Relaxed point defects in SrGa2Se4 (Fddd)

Each is one defect in a periodic cell, named by the atoms that it adds and removes. Nearby atoms may have rearranged, and its site needn't be the most stable one. Unless it was free, the lattice is the bulk crystal's, which may come from another functional.

As in place of one Se atom (AsGa16Se31Sr8, charge +1), relaxed in r2SCAN:
56
Lattice="0 -10.7833 -6.4172 0 10.7833 -6.4172 10.9867 0 -6.4172" pbc="T T T"
Ga 8.286 -2.414 -16.088
Ga 8.53 1.639 -15.36
Se 8.231 -4.346 -14.617
Se 8.328 -0.603 -14.523
Se 6.502 2.68 -14.53
Se 10.182 2.852 -14.153
Ga 8.183 3.937 -13.298
Ga 8.447 -7.638 -12.929
Sr 5.524 0.021 -12.84
Sr 10.984 -0.029 -12.768
Ga 8.177 7.866 -12.801
Ga 8.22 -3.749 -12.307
Se 2.744 -1.035 -11.433
Se 8.186 -5.957 -11.281
Se 2.779 -4.8 -11.291
Se 10.063 8.083 -11.297
Se 9.516 -9.282 -11.236
Se 6.363 -2.637 -11.216
Se 8.216 0.708 -11.199
Se 4.298 2.655 -11.236
As 0.643 2.899 -11.184
Se 6.395 8.189 -11.184
Se 10.041 -2.621 -11.146
Se 8.127 4.465 -10.983
Ga 8.179 -1.461 -10.108
Sr 5.443 -5.43 -9.659
Ga 2.495 2.325 -9.63
Ga 8.238 2.464 -9.608
Sr 5.406 5.354 -9.6
Sr 10.835 -5.287 -9.515
Ga 2.665 -1.636 -9.123
Se 2.68 4.327 -8.22
Se 2.638 0.562 -8.064
Se 10.162 2.741 -8.138
Se 4.591 8.063 -8.053
Se 2.686 -6.138 -8.037
Se 8.092 -4.683 -7.971
Se 0.834 -2.762 -8.018
Se 4.507 -2.794 -8.026
Se 0.961 7.966 -8.014
Se 2.812 -9.893 -7.882
Se 6.521 2.645 -7.891
Se 8.179 -0.909 -7.768
Ga 2.666 -3.962 -6.953
Ga 2.519 -7.946 -6.485
Sr 5.323 -0.089 -6.543
Ga 2.806 7.773 -6.435
Ga 2.753 3.782 -5.917
Se 4.626 2.602 -4.871
Se 2.717 -0.749 -4.803
Se 0.945 2.638 -4.755
Se 2.664 -4.497 -4.629
Ga 2.794 1.454 -3.777
Sr 0.014 5.413 -3.277
Ga 2.759 -2.523 -3.218
Sr 0.129 -0.208 -0.315

As in place of one Se atom (AsGa16Se31Sr8, charge +3), loosely relaxed in r2SCAN:
56
Lattice="0 -10.7833 -6.4172 0 10.7833 -6.4172 10.9867 0 -6.4172" pbc="T T T"
Ga 8.294 -2.479 -16.061
Sr 10.968 -5.409 -15.895
Ga 8.348 1.426 -15.531
Se 8.224 -4.445 -14.626
Se 8.301 -0.722 -14.452
Se 10.296 2.554 -14.49
Se 6.602 2.661 -14.386
Ga 8.303 3.928 -13.297
Sr 5.581 -0.084 -12.874
Ga 8.23 -7.815 -12.827
Ga 8.304 7.846 -12.778
Sr 10.888 -0.052 -12.673
Ga 8.168 -3.878 -12.323
Se 8.248 -9.817 -11.422
Se 10.016 -2.673 -11.284
Se 8.188 -6.052 -11.239
Se 2.751 -4.457 -11.158
Se 6.344 -2.717 -11.22
Se 8.197 0.66 -11.18
Se 6.456 8.073 -11.223
Se 10.136 8.078 -11.213
Se 4.522 2.519 -11.12
Se 2.723 -0.554 -10.998
Se 8.302 4.392 -10.996
Ga 8.18 -1.541 -10.151
Sr 10.844 -5.169 -9.721
Ga 8.208 2.405 -9.565
Sr 5.542 5.384 -9.622
Sr 5.611 -5.407 -9.544
Ga 2.768 -2.399 -9.479
As 3.546 1.11 -9.42
Ga 1.553 2.602 -9.268
Se 4.556 8.059 -8.094
Se 0.899 8.171 -8.107
Se 8.309 -4.726 -7.951
Se 0.945 -2.74 -7.969
Se 4.611 -2.733 -7.983
Se 6.388 2.708 -7.978
Se 10.035 2.674 -8
Se 2.675 4.556 -7.97
Se 2.89 -6.076 -7.95
Se 8.252 -0.998 -7.833
Se 2.783 -9.835 -7.727
Ga 2.68 7.092 -6.994
Ga 2.789 -3.908 -6.86
Ga 2.717 -7.83 -6.352
Sr 5.58 -0.026 -6.39
Sr 10.936 0.028 -6.41
Ga 2.724 3.843 -5.671
Se 0.705 -7.75 -5.033
Se 2.767 -0.558 -4.853
Se 0.896 2.717 -4.66
Se 4.598 2.737 -4.722
Se 2.746 -4.421 -4.556
Ga 2.765 1.541 -3.616
Ga 2.758 -2.356 -3.3

As in place of one Se atom (AsGa16Se31Sr8, charge +2, atomic moments summing to 0.5 μB), relaxed in r2SCAN:
56
Lattice="0 -10.7833 -6.4172 0 10.7833 -6.4172 10.9867 0 -6.4172" pbc="T T T"
Ga 8.247 -2.434 -16.069
Sr 10.887 -5.353 -15.955
Ga 8.283 1.528 -15.515
Se 8.193 -4.398 -14.625
Se 8.3 -0.668 -14.475
Se 10.139 2.672 -14.453
Se 6.462 2.71 -14.44
Ga 8.294 3.85 -13.347
Ga 8.197 -7.829 -12.854
Sr 5.631 0.022 -12.9
Ga 8.249 7.826 -12.802
Sr 10.897 0.041 -12.735
Ga 8.229 -3.856 -12.308
Se 8.232 -9.794 -11.414
Se 0.897 2.71 -11.438
Se 4.601 2.698 -11.41
Se 8.226 -6.054 -11.268
Se 2.77 -0.834 -11.256
Se 2.773 -4.414 -11.204
Se 6.387 -2.687 -11.243
Se 10.077 -2.701 -11.216
Se 8.244 0.663 -11.179
Se 6.408 8.079 -11.221
Se 10.08 8.098 -11.232
Se 8.233 4.406 -11.035
Ga 2.739 1.713 -10.296
Ga 8.224 -1.538 -10.147
Sr 10.923 -5.447 -9.665
Sr 5.517 5.347 -9.65
Ga 8.215 2.44 -9.599
Sr 5.631 -5.352 -9.542
Ga 2.755 -2.389 -9.462
Se 2.767 -5.978 -8.081
Se 0.914 8.132 -8.061
Se 4.58 8.159 -8.09
Se 8.31 -4.733 -7.968
Se 0.92 -2.676 -7.975
Se 4.58 -2.69 -7.955
Se 6.366 2.668 -8.033
Se 10.02 2.715 -8.012
Se 2.725 4.054 -7.995
As 2.733 1.669 -7.9
Se 2.771 -9.856 -7.829
Se 8.184 -0.996 -7.828
Ga 2.746 -3.88 -6.848
Ga 2.759 -7.792 -6.576
Ga 2.756 7.993 -6.564
Sr 10.886 0.016 -6.492
Sr 5.551 0.028 -6.311
Ga 2.739 3.974 -5.591
Se 2.727 -0.613 -4.873
Se 4.599 2.783 -4.682
Se 0.895 2.777 -4.641
Se 2.725 -4.439 -4.546
Ga 2.754 1.515 -3.703
Ga 2.738 -2.379 -3.262

As in place of one Se atom (AsGa64Se127Sr32, charge -1), relaxed in r2SCAN:
224
Lattice="-10.9867 -10.7833 -12.8344 -10.9867 -10.7833 12.8344 -10.9867 10.7833 -12.8344" pbc="T T T"
Ga -19.221 -1.531 -21.938
Se -21.068 -2.693 -20.877
Se -19.251 0.671 -20.906
Ga -19.234 -3.857 -19.775
Sr -16.539 0.011 -19.231
Ga -24.713 -3.858 -18.733
Se -24.74 -6.055 -17.684
Se -17.388 2.708 -17.692
Se -22.882 -2.691 -17.635
Se -15.561 -2.687 -17.631
Se -19.251 -0.667 -17.648
Se -19.254 -4.411 -17.461
Ga -19.215 1.532 -16.467
Sr -22.005 -5.386 -16.048
Sr -16.489 -5.389 -16.049
Ga -19.24 -2.413 -16.035
Ga -13.739 1.537 -15.52
Se -19.253 -6.376 -14.638
Se -13.706 -4.408 -14.633
Se -22.879 -8.089 -14.46
Se -15.565 -8.095 -14.457
Se -17.393 -2.717 -14.471
Se -13.708 -0.662 -14.476
Se -26.558 -8.084 -14.424
Se -24.743 -4.723 -14.407
Se -21.059 -2.732 -14.433
Se -15.564 2.706 -14.42
Se -13.758 6.065 -14.408
As -19.193 0.829 -14.232
Ga -24.71 -6.92 -13.361
Ga -13.722 3.866 -13.362
Ga -13.747 -7.83 -12.859
Ga -19.212 -2.944 -12.875
Sr -21.931 0.024 -12.869
Sr -16.473 0.02 -12.858
Sr -27.424 -10.779 -12.834
Sr -10.988 -10.781 -12.835
Ga -24.725 -2.948 -12.815
Sr -10.991 0.005 -12.836
Ga -13.744 7.835 -12.815
Ga -19.233 -6.917 -12.315
Ga -13.731 -3.856 -12.312
Se -30.186 -11.762 -11.427
Se -13.762 -9.802 -11.427
Se -19.198 -0.987 -11.42
Se -17.386 -8.083 -11.251
Se -10.073 -8.076 -11.255
Se -13.758 -6.056 -11.268
Se -19.202 -4.721 -11.275
Se -22.885 -2.699 -11.253
Se -15.575 -2.693 -11.25
Se -19.251 -11.443 -11.195
Se -24.691 -10.115 -11.199
Se -28.382 -8.09 -11.223
Se -21.067 -8.086 -11.217
Se -11.893 -2.693 -11.217
Se -13.703 0.668 -11.198
Se -17.386 2.706 -11.193
Se -10.08 2.697 -11.214
Se -11.903 8.083 -11.249
Se -24.692 -6.37 -11.041
Se -13.699 4.415 -11.039
Ga -19.22 -9.247 -10.154
Ga -13.742 -1.527 -10.155
Ga -24.724 -12.312 -10.149
Ga -30.225 -8.333 -9.655
Ga -19.238 2.45 -9.674
Ga -19.239 -13.22 -9.605
Ga -13.723 -13.22 -9.648
Ga -24.707 -8.341 -9.606
Sr -21.932 -5.384 -9.634
Sr -16.482 -5.384 -9.633
Sr -11.025 -5.388 -9.625
Ga -8.251 -2.435 -9.609
Ga -13.719 2.44 -9.608
Sr -10.947 5.395 -9.623
Ga -13.741 -9.251 -9.105
Ga -19.22 -1.531 -9.105
Se -8.266 -6.364 -8.226
Se -24.694 -4.407 -8.218
Se -13.71 6.375 -8.218
Se -13.705 -11.446 -8.057
Se -19.251 0.672 -8.065
Se -28.373 -13.48 -8.01
Se -21.059 -13.481 -8.005
Se -17.394 -13.465 -8.04
Se -26.547 -8.092 -8.044
Se -22.888 -8.076 -8.009
Se -15.575 -8.083 -8.009
Se -11.897 -8.085 -8.046
Se -19.203 -6.057 -7.989
Se -13.758 -4.722 -7.99
Se -21.067 -2.698 -8.032
Se -17.385 -2.701 -7.999
Se -10.07 -2.697 -8.012
Se -15.556 2.693 -8.038
Se -11.898 2.705 -8.006
Se -8.217 4.725 -7.994
Se -24.751 -11.759 -7.83
Se -19.201 -9.8 -7.832
Se -13.761 -0.978 -7.832
Se -8.214 0.98 -7.832
Ga -13.728 -6.92 -6.942
Ga -19.232 -3.86 -6.94
Ga -24.734 -13.732 -6.399
Ga -19.214 -13.73 -6.445
Sr -21.976 -10.781 -6.425
Sr -16.438 -10.781 -6.425
Sr -10.968 -10.767 -6.4
Ga -24.732 -7.828 -6.442
Ga -19.217 -7.831 -6.398
Ga -13.744 -2.949 -6.398
Ga -8.227 -2.946 -6.444
Sr -16.524 0.005 -6.431
Sr -10.987 0.001 -6.419
Ga -13.741 2.954 -6.442
Ga -8.23 2.954 -6.4
Ga -8.246 -6.933 -5.899
Ga -24.715 -3.859 -5.896
Se -19.2 -11.757 -5.01
Se -24.744 -9.798 -5.009
Se -8.213 -0.976 -5.01
Se -13.759 0.982 -5.009
Se -8.215 -4.718 -4.862
Se -19.203 -15.499 -4.846
Se -22.89 -13.484 -4.836
Se -15.574 -13.478 -4.834
Se -13.713 -10.113 -4.779
Se -21.058 -8.077 -4.832
Se -17.398 -8.092 -4.8
Se -10.072 -8.081 -4.817
Se -24.742 -6.054 -4.85
Se -22.88 -2.691 -4.8
Se -15.561 -2.684 -4.796
Se -11.901 -2.703 -4.836
Se -4.587 -2.696 -4.833
Se -19.25 -0.664 -4.779
Se -17.388 2.702 -4.832
Se -10.071 2.702 -4.835
Se -6.41 2.687 -4.804
Se -24.697 -17.153 -4.621
Se -13.711 -6.368 -4.623
Se -19.253 -4.411 -4.618
Ga -13.739 -12.311 -3.733
Ga -19.22 1.534 -3.735
Sr -21.937 -16.169 -3.213
Sr -16.477 -16.17 -3.213
Ga -24.707 -13.219 -3.233
Ga -19.239 -8.34 -3.234
Ga -13.726 -8.337 -3.186
Sr -22.018 -5.389 -3.21
Sr -16.475 -5.389 -3.21
Sr -10.916 -5.41 -3.21
Sr -5.522 -5.412 -3.211
Ga -19.237 -2.438 -3.188
Ga -13.716 -2.441 -3.235
Ga -8.252 2.44 -3.237
Ga -2.739 2.441 -3.19
Ga -19.22 -12.309 -2.691
Ga -8.234 -1.534 -2.687
Ga -13.738 1.531 -2.689
Se -19.253 -6.369 -1.799
Se -13.7 -4.409 -1.8
Se -22.892 -18.862 -1.591
Se -19.203 -16.836 -1.574
Se -21.066 -13.471 -1.625
Se -17.386 -13.474 -1.593
Se -19.251 -10.113 -1.641
Se -22.872 -8.086 -1.625
Se -15.574 -8.092 -1.624
Se -11.914 -8.068 -1.589
Se -21.057 -2.699 -1.588
Se -17.395 -2.684 -1.623
Se -10.079 -2.69 -1.624
Se -6.4 -2.692 -1.591
Se -13.709 -0.665 -1.642
Se -8.265 0.668 -1.646
Se -8.214 -6.071 -1.547
Se -13.756 -11.761 -1.414
Se -2.771 -0.975 -1.415
Se -19.2 0.983 -1.414
Ga -19.232 -14.637 -0.529
Ga -8.244 -3.883 -0.536
Ga -8.226 -7.991 -0.054
Ga -19.217 -18.611 0.018
Sr -16.513 -10.778 -0.001
Ga -13.751 -7.825 -0.026
Ga -19.214 -2.948 -0.025
Sr -10.983 -0.003 -0.005
Sr -5.537 -0.002 -0.005
Ga -19.234 -6.921 0.521
Ga -13.728 -3.858 0.52
Se -13.761 -9.797 1.405
Se -15.561 -13.47 1.617
Se -19.25 -11.445 1.634
Se -17.388 -8.082 1.585
Se -10.077 -8.062 1.603
Se -13.767 -6.052 1.569
Se -19.203 -4.723 1.565
Se -15.573 -2.691 1.585
Se -11.893 -2.693 1.619
Se -4.576 -2.684 1.619
Se -19.253 -15.189 1.79
Se -8.267 -4.398 1.799
Ga -19.22 -9.249 2.683
Sr -16.48 -16.172 3.209
Ga -13.715 -13.221 3.178
Sr -16.481 -5.386 3.211
Sr -11.014 -5.405 3.193
Sr -5.506 -5.401 3.192
Ga -13.742 -9.25 3.723
Se -8.267 -6.369 4.625
Se -17.395 -13.465 4.787
Se -13.709 -11.448 4.772
Se -15.577 -8.083 4.828
Se -11.9 -8.087 4.796
Se -13.755 -4.723 4.845
Ga -13.729 -6.921 5.892
Sr -16.44 -10.783 6.414
Sr -10.982 -10.779 6.404
Ga -8.247 -6.915 6.937
Se -10.079 -8.086 8.039
Se -13.708 -10.116 8.053
Ga -13.741 -12.315 9.099

As in place of one Se atom (AsGa64Se127Sr32, atomic moments summing to 0.5 μB), relaxed in r2SCAN:
224
Lattice="-10.9867 -10.7833 -12.8344 -10.9867 -10.7833 12.8344 -10.9867 10.7833 -12.8344" pbc="T T T"
Ga -19.224 -1.52 -21.946
Se -21.068 -2.684 -20.881
Se -19.253 0.68 -20.905
Ga -19.237 -3.847 -19.774
Sr -16.529 0.009 -19.263
Ga -24.717 -3.859 -18.73
Se -24.748 -6.056 -17.68
Se -19.253 -0.656 -17.664
Se -17.381 2.717 -17.707
Se -22.886 -2.689 -17.632
Se -15.576 -2.679 -17.633
Se -19.258 -4.392 -17.452
Ga -19.213 1.554 -16.594
Sr -22.015 -5.388 -16.047
Sr -16.494 -5.365 -16.044
Ga -19.281 -2.398 -16.044
Ga -13.754 1.526 -15.526
Se -19.255 -6.356 -14.637
Se -13.724 -4.404 -14.633
Se -22.887 -8.087 -14.456
Se -15.575 -8.081 -14.457
Se -17.425 -2.599 -14.474
Se -13.716 -0.665 -14.471
Se -26.562 -8.09 -14.424
Se -24.758 -4.725 -14.402
Se -21.089 -2.707 -14.434
Se -15.598 2.685 -14.43
Se -13.775 6.061 -14.403
As -19.496 1.019 -14.28
Ga -24.721 -6.923 -13.357
Ga -13.75 3.862 -13.356
Ga -13.75 -7.824 -12.864
Ga -19.238 -2.929 -12.881
Sr -21.975 -10.777 -12.838
Sr -16.523 -10.769 -12.839
Sr -10.989 -10.776 -12.839
Ga -24.759 -2.96 -12.806
Sr -16.405 0.017 -12.757
Ga -13.75 7.837 -12.811
Ga -19.236 -6.904 -12.316
Ga -13.727 -3.857 -12.311
Se -30.19 -11.758 -11.433
Se -13.766 -9.793 -11.43
Se -19.215 -0.958 -11.441
Se -10.08 -8.073 -11.257
Se -13.759 -6.054 -11.267
Se -19.199 -4.7 -11.28
Se -11.903 8.087 -11.251
Se -19.254 -11.436 -11.194
Se -24.699 -10.113 -11.195
Se -28.383 -8.089 -11.224
Se -21.068 -8.074 -11.219
Se -17.392 -8.069 -11.25
Se -22.912 -2.729 -11.238
Se -15.568 -2.688 -11.241
Se -11.895 -2.691 -11.213
Se -13.694 0.674 -11.179
Se -17.386 2.695 -11.194
Se -10.082 2.703 -11.217
Se -24.698 -6.373 -11.036
Se -13.714 4.413 -11.036
Ga -19.224 -9.238 -10.153
Ga -24.728 -12.311 -10.148
Ga -13.731 -1.528 -10.137
Ga -13.724 -13.217 -9.653
Ga -30.23 -8.334 -9.664
Ga -19.242 -13.209 -9.599
Ga -24.712 -8.341 -9.601
Sr -21.937 -5.394 -9.62
Sr -16.483 -5.384 -9.625
Sr -11.026 -5.386 -9.626
Ga -8.254 -2.435 -9.602
Ga -19.249 2.452 -9.647
Ga -13.721 2.453 -9.589
Sr -10.945 5.401 -9.626
Ga -13.747 -9.246 -9.109
Ga -19.22 -1.513 -9.112
Se -8.267 -6.355 -8.241
Se -24.705 -4.41 -8.21
Se -13.709 6.379 -8.218
Se -13.711 -11.443 -8.062
Se -11.9 -8.083 -8.051
Se -21.068 -2.679 -8.051
Se -19.249 0.677 -8.054
Se -28.379 -13.473 -8.012
Se -21.065 -13.476 -8.004
Se -17.397 -13.458 -8.036
Se -26.558 -8.092 -8.044
Se -22.891 -8.078 -8.002
Se -15.573 -8.077 -8.002
Se -19.205 -6.046 -7.991
Se -13.759 -4.718 -7.982
Se -17.388 -2.684 -8.011
Se -10.076 -2.693 -8.006
Se -15.567 2.695 -8.031
Se -11.896 2.712 -7.997
Se -8.218 4.735 -7.983
Se -24.751 -11.761 -7.828
Se -19.204 -9.788 -7.831
Se -13.756 -0.978 -7.819
Se -8.216 0.992 -7.826
Ga -13.723 -6.917 -6.937
Ga -19.236 -3.845 -6.948
Ga -24.738 -13.728 -6.391
Ga -19.22 -13.728 -6.442
Sr -21.979 -10.778 -6.419
Sr -16.444 -10.775 -6.419
Sr -10.983 -10.768 -6.423
Ga -24.74 -7.83 -6.442
Ga -19.218 -7.821 -6.397
Ga -13.743 -2.95 -6.386
Ga -8.229 -2.939 -6.445
Sr -16.522 0.005 -6.414
Sr -10.985 0.006 -6.411
Ga -13.744 2.955 -6.437
Ga -8.23 2.962 -6.392
Ga -8.244 -6.903 -5.921
Ga -24.723 -3.859 -5.89
Se -19.207 -11.755 -5.011
Se -24.756 -9.803 -5.011
Se -8.217 -0.968 -5.011
Se -13.759 0.983 -5.007
Se -8.214 -4.711 -4.86
Se -19.21 -15.498 -4.846
Se -22.894 -13.48 -4.827
Se -15.574 -13.477 -4.831
Se -13.709 -10.114 -4.775
Se -21.064 -8.071 -4.835
Se -17.395 -8.084 -4.799
Se -10.081 -8.064 -4.848
Se -24.749 -6.058 -4.846
Se -22.888 -2.688 -4.799
Se -15.567 -2.687 -4.794
Se -11.897 -2.7 -4.827
Se -4.591 -2.69 -4.828
Se -19.255 -0.661 -4.782
Se -17.392 2.703 -4.83
Se -10.076 2.711 -4.83
Se -6.408 2.707 -4.795
Se -24.705 -17.147 -4.612
Se -13.695 -6.373 -4.614
Se -19.253 -4.4 -4.627
Ga -13.743 -12.311 -3.729
Ga -19.226 1.536 -3.735
Sr -21.943 -16.171 -3.212
Sr -16.488 -16.173 -3.21
Ga -24.718 -13.218 -3.234
Ga -19.242 -8.334 -3.24
Ga -13.708 -8.345 -3.184
Sr -22.017 -5.383 -3.211
Sr -16.476 -5.386 -3.212
Sr -10.923 -5.391 -3.209
Sr -5.516 -5.384 -3.213
Ga -19.238 -2.434 -3.189
Ga -13.72 -2.439 -3.233
Ga -2.744 2.448 -3.182
Ga -8.253 2.454 -3.235
Ga -19.227 -12.306 -2.692
Ga -8.235 -1.512 -2.688
Ga -13.742 1.528 -2.686
Se -19.253 -6.365 -1.804
Se -13.7 -4.411 -1.8
Se -22.891 -18.858 -1.591
Se -19.212 -16.837 -1.575
Se -21.072 -13.471 -1.628
Se -17.397 -13.474 -1.591
Se -19.256 -10.106 -1.646
Se -22.904 -8.084 -1.623
Se -15.552 -8.088 -1.622
Se -11.881 -8.098 -1.582
Se -21.061 -2.695 -1.594
Se -17.393 -2.684 -1.625
Se -10.08 -2.674 -1.625
Se -6.397 -2.666 -1.591
Se -13.712 -0.669 -1.639
Se -8.267 0.686 -1.64
Se -8.205 -6.025 -1.546
Se -13.786 -11.77 -1.404
Se -2.771 -0.975 -1.41
Se -19.205 0.986 -1.415
Ga -19.24 -14.638 -0.527
Ga -8.24 -3.831 -0.521
Ga -19.221 -18.61 0.017
Sr -21.973 -10.778 -0.007
Sr -16.538 -10.777 -0.001
Ga -13.736 -7.828 -0.022
Ga -8.201 -7.847 0.013
Ga -19.217 -2.946 -0.031
Sr -16.445 0.003 -0.002
Sr -11.074 -10.833 0.094
Ga -19.236 -6.913 0.519
Ga -13.722 -3.86 0.52
Se -13.796 -9.789 1.425
Se -15.586 -13.47 1.629
Se -19.26 -11.443 1.641
Se -17.394 -8.077 1.586
Se -10.07 -8.061 1.597
Se -13.749 -6.057 1.57
Se -19.203 -4.716 1.565
Se -15.569 -2.698 1.583
Se -11.896 -2.689 1.622
Se -4.584 -2.678 1.62
Se -19.258 -15.185 1.793
Se -8.266 -4.389 1.8
Ga -19.226 -9.246 2.686
Sr -16.488 -16.174 3.208
Ga -13.743 -13.223 3.194
Sr -16.483 -5.383 3.21
Sr -11.02 -5.386 3.208
Sr -5.499 -5.375 3.214
Ga -13.75 -9.242 3.746
Se -8.266 -6.36 4.622
Se -17.395 -13.461 4.794
Se -13.716 -11.446 4.783
Se -15.581 -8.075 4.84
Se -11.905 -8.08 4.804
Se -13.76 -4.717 4.85
Ga -13.735 -6.911 5.903
Sr -16.449 -10.773 6.425
Sr -10.989 -10.774 6.417
Ga -8.249 -6.912 6.94
Se -10.084 -8.081 8.034
Se -13.715 -10.108 8.059
Ga -13.744 -12.307 9.104
